Relaxed point defects in Zr2ON2 (C2/m)

Each is one defect in a periodic cell, named by the atoms that it adds and removes. Nearby atoms may have rearranged, and its site needn't be the most stable one. Unless it was free, the lattice is the bulk crystal's, which may come from another functional.

B in place of one N atom (BN29O15Zr30, charge -2), loosely relaxed in r2SCAN:
75
Lattice="5.3525 1.648 8.1054 1.4865 6.5918 -8.0992 -6.839 8.2398 -0.0062" pbc="T T T"
Zr -2.907 11.534 -7.046
Zr 0.765 8.224 -6.521
N -4.051 13.173 -5.775
N 0.51 6.582 -5.295
N 0.492 9.9 -5.321
O -1.948 8.228 -5.014
O -1.993 11.496 -5.032
Zr -4.297 11.521 -4.267
Zr 2.626 6.594 -4.217
Zr -1.053 13.183 -3.86
Zr -1.065 6.591 -3.833
Zr -1.081 9.895 -3.846
O 3.367 8.333 -3.096
O -3.376 9.876 -3.105
O -3.485 13.082 -3.085
N 0.971 3.279 -2.781
N 1.012 6.598 -2.779
N 0.974 9.907 -2.78
B -1.381 14.828 -2.352
N -1.282 4.948 -2.321
N -1.285 8.235 -2.33
N -1.311 11.507 -2.309
Zr 0.746 4.942 -1.569
Zr 0.733 8.247 -1.563
Zr 0.705 11.549 -1.556
Zr -6.143 9.885 -1.548
Zr -2.463 6.591 -1.06
Zr 4.376 8.243 -1.08
Zr -2.473 9.889 -1.068
Zr -2.472 13.175 -1.096
N 2.396 4.951 -0.261
N -4.417 6.588 -0.283
N 2.401 8.237 -0.267
N -4.427 9.906 -0.298
N 2.415 11.522 -0.29
O 0.002 3.311 0.004
O -0.03 6.593 -0.029
O 0.006 9.877 0.001
O 0.055 0.034 0.062
O 0.069 13.152 0.053
N -2.418 4.941 0.278
N 4.436 6.59 0.33
N -2.412 8.243 0.264
N 4.43 9.906 0.312
N -2.413 11.515 0.3
Zr -4.398 8.242 1.041
Zr 2.469 3.297 1.081
Zr 2.492 6.594 1.071
Zr 2.468 9.888 1.071
Zr -0.708 4.944 1.535
Zr -0.72 8.241 1.546
Zr -0.714 11.531 1.546
Zr 6.13 6.589 1.571
N 1.291 1.665 2.323
N 1.294 4.962 2.317
N 1.302 8.24 2.321
N 1.298 11.512 2.316
N -0.97 6.59 2.759
N -0.964 9.878 2.774
N -0.995 13.172 2.781
O -3.476 8.244 2.989
O 3.364 3.337 3.083
O 3.392 6.598 3.113
Zr 1.052 3.317 3.844
Zr 1.074 6.596 3.83
Zr 1.071 9.884 3.842
Zr -2.539 9.884 4.25
Zr 4.271 4.933 4.271
O 1.972 4.954 5.007
O 1.974 8.241 5.012
N -0.451 6.569 5.314
N -0.455 9.921 5.324
N 4.037 3.322 5.803
Zr -0.775 8.239 6.509
Zr 2.887 4.942 7.046

B in place of one N atom (BN29O15Zr30), loosely relaxed in r2SCAN:
75
Lattice="5.3525 1.648 8.1054 1.4865 6.5918 -8.0992 -6.839 8.2398 -0.0062" pbc="T T T"
O 1.496 6.56 -8
Zr -2.839 11.543 -7.012
Zr 0.644 8.13 -6.262
N -3.966 13.135 -5.793
N 0.494 9.947 -5.336
O -1.822 8.255 -5.122
O -1.957 11.543 -4.957
N 0.628 6.34 -4.914
Zr -4.291 11.489 -4.259
Zr 2.879 6.553 -4.226
Zr -1.413 6.582 -3.861
Zr -0.914 13.144 -3.867
Zr -1.046 9.85 -3.845
B 0.762 7.139 -3.697
O 3.601 8.274 -3.122
O -3.404 9.862 -3.131
O -3.818 13.194 -2.899
N 0.947 3.212 -2.801
N 0.955 9.997 -2.756
N -1.219 4.975 -2.35
N -1.341 11.589 -2.32
N -1.332 14.761 -2.336
N -1.428 8.28 -2.228
Zr 0.883 4.936 -1.725
Zr 0.665 8.199 -1.728
Zr 0.636 1.672 -1.461
Zr 0.675 11.535 -1.473
Zr -2.505 9.893 -1.083
Zr -2.43 6.63 -1.022
Zr 4.383 8.25 -1.03
Zr -2.451 13.194 -1.02
N 2.403 8.254 -0.365
N 2.393 4.966 -0.257
N -4.414 6.584 -0.299
N -4.437 9.905 -0.305
N 2.443 11.547 -0.281
O 0.013 3.429 -0.119
O 0.024 6.664 -0.067
O 0.025 9.926 0.022
O -0.034 13.215 0.03
N -2.393 4.961 0.294
N 4.443 6.619 0.35
N -2.43 8.266 0.337
N 4.485 9.884 0.34
N -2.419 11.547 0.288
Zr 2.457 6.613 1.04
Zr -4.408 8.244 1.018
Zr 2.447 9.894 1.03
Zr 2.468 3.295 1.109
Zr -0.614 4.891 1.45
Zr -0.657 8.223 1.494
Zr 6.177 6.57 1.64
Zr -0.749 11.507 1.576
N 1.264 1.638 2.264
N 1.324 4.882 2.334
N 1.352 8.253 2.336
N 1.29 11.506 2.324
N -0.912 6.561 2.733
N -0.965 9.839 2.791
N -0.958 13.151 2.801
O 3.469 3.26 3.067
O 3.32 6.517 3.08
O -3.395 8.224 3.103
Zr 1.052 6.521 3.831
Zr 1.013 3.211 3.886
Zr 0.973 9.883 3.863
Zr 4.265 4.937 4.269
Zr -2.518 9.897 4.283
O 1.995 4.929 5.012
O 1.899 8.244 5.029
N -0.487 6.588 5.341
N -0.548 9.894 5.376
N 4.027 3.306 5.819
Zr -0.788 8.221 6.591
Zr 2.929 4.953 7.061

B in place of one N atom (BN29O15Zr30, charge +2), loosely relaxed in r2SCAN:
75
Lattice="5.3525 1.648 8.1054 1.4865 6.5918 -8.0992 -6.839 8.2398 -0.0062" pbc="T T T"
O 1.482 6.592 -7.997
Zr -2.894 11.578 -7.053
Zr 0.735 8.233 -6.52
N -4.07 13.191 -5.758
N 0.511 6.605 -5.269
N 0.522 9.902 -5.32
O -1.906 11.594 -5.058
O -1.916 8.238 -5.033
Zr -4.24 11.538 -4.249
Zr 2.459 6.592 -4.122
Zr -1.035 9.919 -3.856
Zr -1.049 6.574 -3.828
Zr -1.024 13.196 -3.828
O -3.236 9.971 -3.194
O 3.419 8.232 -3.103
O -3.372 13.224 -3.095
N 1.015 9.904 -2.757
N 1.036 3.269 -2.726
N 0.982 6.587 -2.707
N -1.234 8.25 -2.355
N -1.253 14.914 -2.406
N -1.268 4.899 -2.337
N -1.261 11.579 -2.326
Zr 0.731 11.546 -1.555
Zr 0.623 1.702 -1.471
Zr 0.706 4.93 -1.524
Zr 0.711 8.27 -1.497
B -4.255 8.243 -1.179
Zr -2.338 6.662 -1.11
Zr 4.359 8.24 -1.073
Zr -2.337 9.828 -1.11
Zr -2.496 13.123 -1.06
N 2.415 4.925 -0.263
N -4.313 6.892 -0.34
N -4.312 9.594 -0.343
N 2.397 11.544 -0.261
N 2.431 8.234 -0.248
O -0.14 6.615 -0.015
O -0.108 9.841 0.017
O 0.151 3.227 0.05
O 0.126 13.253 0.062
N 4.474 6.564 0.227
N 4.457 9.917 0.238
N -2.434 4.957 0.262
N -2.407 11.505 0.314
Zr 2.453 3.24 1.024
Zr 2.52 6.572 1.092
Zr 2.502 9.902 1.104
Zr -4.521 8.232 1.311
Zr -0.744 4.98 1.563
Zr 6.06 6.592 1.625
Zr -0.695 11.511 1.643
Zr -0.699 8.281 1.679
N 1.299 1.644 2.34
N 1.3 4.956 2.299
N 1.296 8.234 2.302
N 1.344 11.563 2.293
N -0.949 6.594 2.814
N -0.952 13.16 2.827
O 3.362 3.302 3.046
O 3.503 6.562 3.02
O -3.282 8.236 2.957
N -0.901 9.917 3.021
Zr 1.04 3.325 3.822
Zr 1.09 6.59 3.851
Zr 1.24 9.895 3.977
Zr -2.715 9.909 4.15
Zr 4.313 4.933 4.265
O 2.116 8.159 4.903
O 1.971 4.944 4.996
N -0.46 6.637 5.368
N 4.101 3.224 5.709
N 0.062 9.887 5.771
Zr -0.875 8.194 6.654
Zr 2.817 4.991 7.016

B in place of one N atom (BN29O15Zr30, charge +4), loosely relaxed in r2SCAN:
75
Lattice="5.3525 1.648 8.1054 1.4865 6.5918 -8.0992 -6.839 8.2398 -0.0062" pbc="T T T"
O -5.262 14.842 -7.954
Zr -2.882 11.569 -7.051
Zr 0.727 8.241 -6.512
N -4.089 13.182 -5.749
N 0.508 6.605 -5.271
N 0.523 9.917 -5.33
O -1.919 11.597 -5.072
O -1.916 8.24 -5.039
Zr -4.239 11.528 -4.265
Zr 2.418 6.586 -4.055
Zr -1.027 9.909 -3.878
Zr -1.019 13.195 -3.863
Zr -1.044 6.59 -3.843
O -3.233 9.982 -3.184
O 3.382 8.225 -3.111
O -3.419 13.238 -3.09
N 0.993 9.92 -2.753
N 1.047 3.238 -2.737
N 0.94 6.577 -2.673
N -1.25 8.261 -2.382
N -1.233 14.914 -2.439
N -1.272 4.87 -2.32
N -1.278 11.607 -2.33
Zr 0.738 11.58 -1.564
Zr 0.628 1.667 -1.475
Zr 0.733 4.852 -1.548
Zr 0.676 8.279 -1.497
Zr -2.292 6.555 -1.169
Zr -2.294 9.938 -1.174
B -4.216 8.238 -1.081
Zr 4.321 8.242 -1.115
Zr -2.503 13.173 -1.077
N 2.399 4.973 -0.254
N -4.205 6.904 -0.29
N -4.201 9.577 -0.294
N 2.384 11.513 -0.255
N 2.394 8.241 -0.224
O 0.202 3.209 0.033
O -0.377 6.798 0.001
O -0.323 9.748 0.004
O 0.168 13.282 0.056
N -2.426 4.901 0.245
N 4.49 6.603 0.208
N 4.473 9.887 0.22
N -2.403 11.573 0.288
Zr 2.457 3.269 1.026
Zr 2.562 6.579 1.112
Zr 2.543 9.906 1.115
Zr -4.71 8.231 1.339
Zr -0.747 4.981 1.563
Zr 6.052 6.58 1.631
Zr -0.713 11.512 1.649
Zr -0.61 8.268 1.713
N 1.296 4.962 2.287
N 1.291 8.246 2.34
N 1.329 11.549 2.29
N 1.285 1.66 2.355
N -0.918 6.581 2.837
O -3.226 8.232 2.829
N -0.953 13.153 2.829
O 3.37 3.309 3.021
O 3.506 6.555 3.033
N -0.88 9.928 3.062
Zr 1.018 3.336 3.826
Zr 1.117 6.57 3.872
Zr 1.242 9.905 3.977
Zr -2.746 9.888 4.078
Zr 4.312 4.91 4.262
O 2.127 8.155 4.915
O 1.973 4.922 4.994
N -0.436 6.644 5.374
N 4.123 3.187 5.7
N 0.168 9.878 5.846
Zr -0.864 8.197 6.643
Zr 2.815 4.947 7.006

B in place of one N atom (BN29O15Zr30, charge -1, atomic moments summing to 0.7 μB), loosely relaxed in r2SCAN:
75
Lattice="5.3525 1.648 8.1054 1.4865 6.5918 -8.0992 -6.839 8.2398 -0.0062" pbc="T T T"
O -5.353 14.765 -8.038
Zr -2.847 11.533 -7.002
Zr 0.743 8.215 -6.415
N -3.975 13.152 -5.822
N 0.496 9.917 -5.329
O -1.942 8.293 -5.06
N 0.557 6.414 -5.012
O -1.942 11.523 -4.975
Zr -4.301 11.546 -4.254
Zr 2.847 6.537 -4.242
Zr -1.462 6.604 -3.923
Zr -1.049 9.868 -3.84
Zr -0.978 13.147 -3.836
B 0.739 7.002 -3.668
O 3.599 8.263 -3.11
O -3.427 9.884 -3.115
O -3.377 13.145 -3.026
N 0.977 3.277 -2.774
N 0.976 9.978 -2.779
N -1.261 4.959 -2.32
N -1.311 11.519 -2.288
N -1.297 14.807 -2.298
N -1.432 8.274 -2.244
Zr 0.825 5.102 -1.821
Zr 0.666 8.183 -1.756
Zr 0.676 1.711 -1.49
Zr 0.699 11.529 -1.5
Zr -2.505 9.88 -1.095
Zr -2.415 6.599 -1.036
Zr 4.376 8.22 -1.033
Zr -2.444 13.169 -1.049
N 2.38 8.214 -0.373
N 2.357 4.925 -0.334
N -4.394 6.568 -0.303
N -4.43 9.87 -0.304
N 2.435 11.539 -0.28
O 0.001 6.62 -0.1
O 0.067 9.913 0.043
O -0.04 13.196 0.016
O -0.042 3.13 0.096
N -2.389 4.923 0.294
N -2.412 8.246 0.326
N 4.42 9.837 0.349
N -2.431 11.527 0.299
N 4.412 6.587 0.352
Zr 2.433 6.57 1.005
Zr -4.375 8.223 1.029
Zr 2.4 9.868 1.007
Zr 2.455 3.274 1.081
Zr -0.639 4.888 1.474
Zr -0.669 8.22 1.5
Zr 6.151 6.595 1.621
Zr -0.744 11.528 1.563
N 1.328 1.614 2.29
N 1.319 4.882 2.306
N 1.343 8.23 2.33
N 1.282 11.533 2.316
N -0.937 6.55 2.738
N -0.967 9.85 2.78
N -0.982 13.166 2.796
O 3.441 3.277 3.092
O 3.298 6.506 3.095
O -3.366 8.21 3.106
Zr 1.03 6.517 3.826
Zr 0.986 9.912 3.848
Zr 1.042 3.201 3.885
Zr 4.271 4.943 4.272
Zr -2.517 9.897 4.292
O 1.967 4.919 5.015
O 1.874 8.233 5.027
N -0.512 6.588 5.334
N -0.533 9.909 5.356
N 4.045 3.317 5.824
Zr -0.765 8.246 6.582
Zr 2.908 4.918 7.07

B in place of one N atom (BN29O15Zr30, charge +1, atomic moments summing to 0.6 μB), loosely relaxed in r2SCAN:
75
Lattice="5.3525 1.648 8.1054 1.4865 6.5918 -8.0992 -6.839 8.2398 -0.0062" pbc="T T T"
O -5.347 14.77 -8.036
Zr -2.854 11.532 -7.031
Zr 0.774 8.265 -6.49
N -3.984 13.169 -5.8
N 0.485 9.897 -5.328
O -1.971 8.296 -5.047
O -1.978 11.561 -4.968
N 0.609 6.495 -4.948
Zr 2.918 6.609 -4.298
Zr -4.295 11.521 -4.275
Zr -1.449 6.587 -3.911
Zr -1.096 9.894 -3.863
Zr -0.911 13.157 -3.859
B 0.776 7.057 -3.638
O 3.62 8.292 -3.12
O -3.444 9.9 -3.11
O -3.831 13.256 -2.911
N 0.953 3.268 -2.787
N 0.942 9.975 -2.779
N -1.192 4.992 -2.346
N -1.425 8.294 -2.273
N -1.35 11.594 -2.333
N -1.328 14.76 -2.336
Zr 0.943 5.064 -1.825
Zr 0.636 8.257 -1.668
Zr -6.142 9.922 -1.516
Zr 0.671 11.547 -1.487
Zr -2.505 9.892 -1.094
Zr -2.397 6.594 -1.041
Zr 4.375 8.228 -1.04
Zr -2.48 13.185 -1.042
N 2.383 8.205 -0.38
N 2.335 4.926 -0.274
N -4.391 6.57 -0.313
N -4.424 9.884 -0.289
N 2.426 11.533 -0.29
O 0.011 6.611 -0.097
O 0.045 9.891 0.003
O -0.016 13.211 0.04
O -0.048 3.128 0.101
N -2.384 4.923 0.288
N 4.424 6.584 0.342
N -2.399 8.249 0.3
N 4.412 9.833 0.343
N -2.415 11.546 0.272
Zr 2.435 6.588 1.036
Zr -4.359 8.22 0.993
Zr 2.402 9.873 1.017
Zr 2.481 3.277 1.117
Zr -0.624 4.897 1.467
Zr -0.683 8.235 1.524
Zr 6.153 6.619 1.636
Zr -0.762 11.553 1.586
N 1.336 1.647 2.302
N 1.321 4.87 2.342
N 1.341 8.232 2.317
N 1.269 11.54 2.311
N -0.911 6.545 2.735
N -0.949 9.858 2.785
N -0.956 13.205 2.808
O 3.511 3.281 3.069
O 3.32 6.517 3.079
O -3.344 8.215 3.085
Zr 1.046 6.526 3.841
Zr 1.002 9.905 3.848
Zr 1.045 3.243 3.9
Zr 4.274 4.953 4.293
Zr -2.5 9.907 4.287
O 1.999 4.927 5.022
O 1.899 8.222 5.017
N -0.488 6.586 5.342
N -0.531 9.887 5.359
N 4.058 3.309 5.833
Zr -0.787 8.234 6.596
Zr 2.914 4.915 7.073

B in place of one N atom (BN29O15Zr30, charge +3, atomic moments summing to 0.5 μB), loosely relaxed in r2SCAN:
75
Lattice="5.3525 1.648 8.1054 1.4865 6.5918 -8.0992 -6.839 8.2398 -0.0062" pbc="T T T"
O 1.537 6.594 -7.965
Zr -2.891 11.573 -7.053
Zr 0.733 8.237 -6.513
N -4.087 13.186 -5.752
N 0.511 6.606 -5.267
N 0.519 9.912 -5.325
O -1.914 11.596 -5.064
O -1.914 8.239 -5.028
Zr -4.244 11.533 -4.254
Zr 2.453 6.589 -4.097
Zr -1.032 9.918 -3.865
Zr -1.042 6.579 -3.834
Zr -1.029 13.203 -3.844
O -3.235 9.974 -3.187
O 3.4 8.233 -3.099
O -3.386 13.225 -3.092
N 1.007 9.915 -2.761
N 1.037 3.261 -2.728
N 0.97 6.579 -2.697
N -1.235 8.253 -2.357
N -1.244 14.916 -2.414
N -1.27 4.892 -2.327
N -1.268 11.587 -2.328
Zr 0.732 11.56 -1.558
Zr 0.627 1.689 -1.471
Zr 0.716 4.902 -1.531
Zr 0.716 8.273 -1.509
Zr -2.317 6.62 -1.141
B -4.235 8.243 -1.148
Zr 4.343 8.241 -1.091
Zr -2.317 9.871 -1.142
Zr -2.499 13.14 -1.068
N 2.409 4.945 -0.256
N -4.272 6.898 -0.323
N -4.272 9.588 -0.328
N 2.392 11.529 -0.256
N 2.418 8.237 -0.231
O 0.173 3.221 0.046
O -0.23 6.692 -0.017
O -0.193 9.799 -0.001
O 0.146 13.261 0.06
N 4.483 6.579 0.216
N 4.468 9.906 0.229
N -2.432 4.937 0.254
N -2.405 11.529 0.301
Zr 2.455 3.249 1.023
Zr 2.544 6.572 1.102
Zr 2.529 9.905 1.11
Zr -4.619 8.231 1.315
Zr -0.749 4.983 1.564
Zr 6.049 6.587 1.633
Zr -0.705 11.508 1.646
Zr -0.629 8.273 1.676
N 1.287 1.652 2.349
N 1.296 4.963 2.297
N 1.303 8.238 2.322
N 1.338 11.553 2.295
N -0.947 6.599 2.816
N -0.953 13.152 2.83
O -3.317 8.232 2.935
O 3.363 3.304 3.036
O 3.519 6.56 3.021
N -0.899 9.911 3.026
Zr 1.031 3.333 3.822
Zr 1.096 6.58 3.865
Zr 1.237 9.9 3.975
Zr -2.729 9.899 4.118
Zr 4.312 4.923 4.265
O 2.121 8.156 4.91
O 1.976 4.938 4.995
N -0.454 6.638 5.368
N 4.112 3.207 5.704
N 0.103 9.884 5.798
Zr -0.87 8.195 6.651
Zr 2.816 4.976 7.013
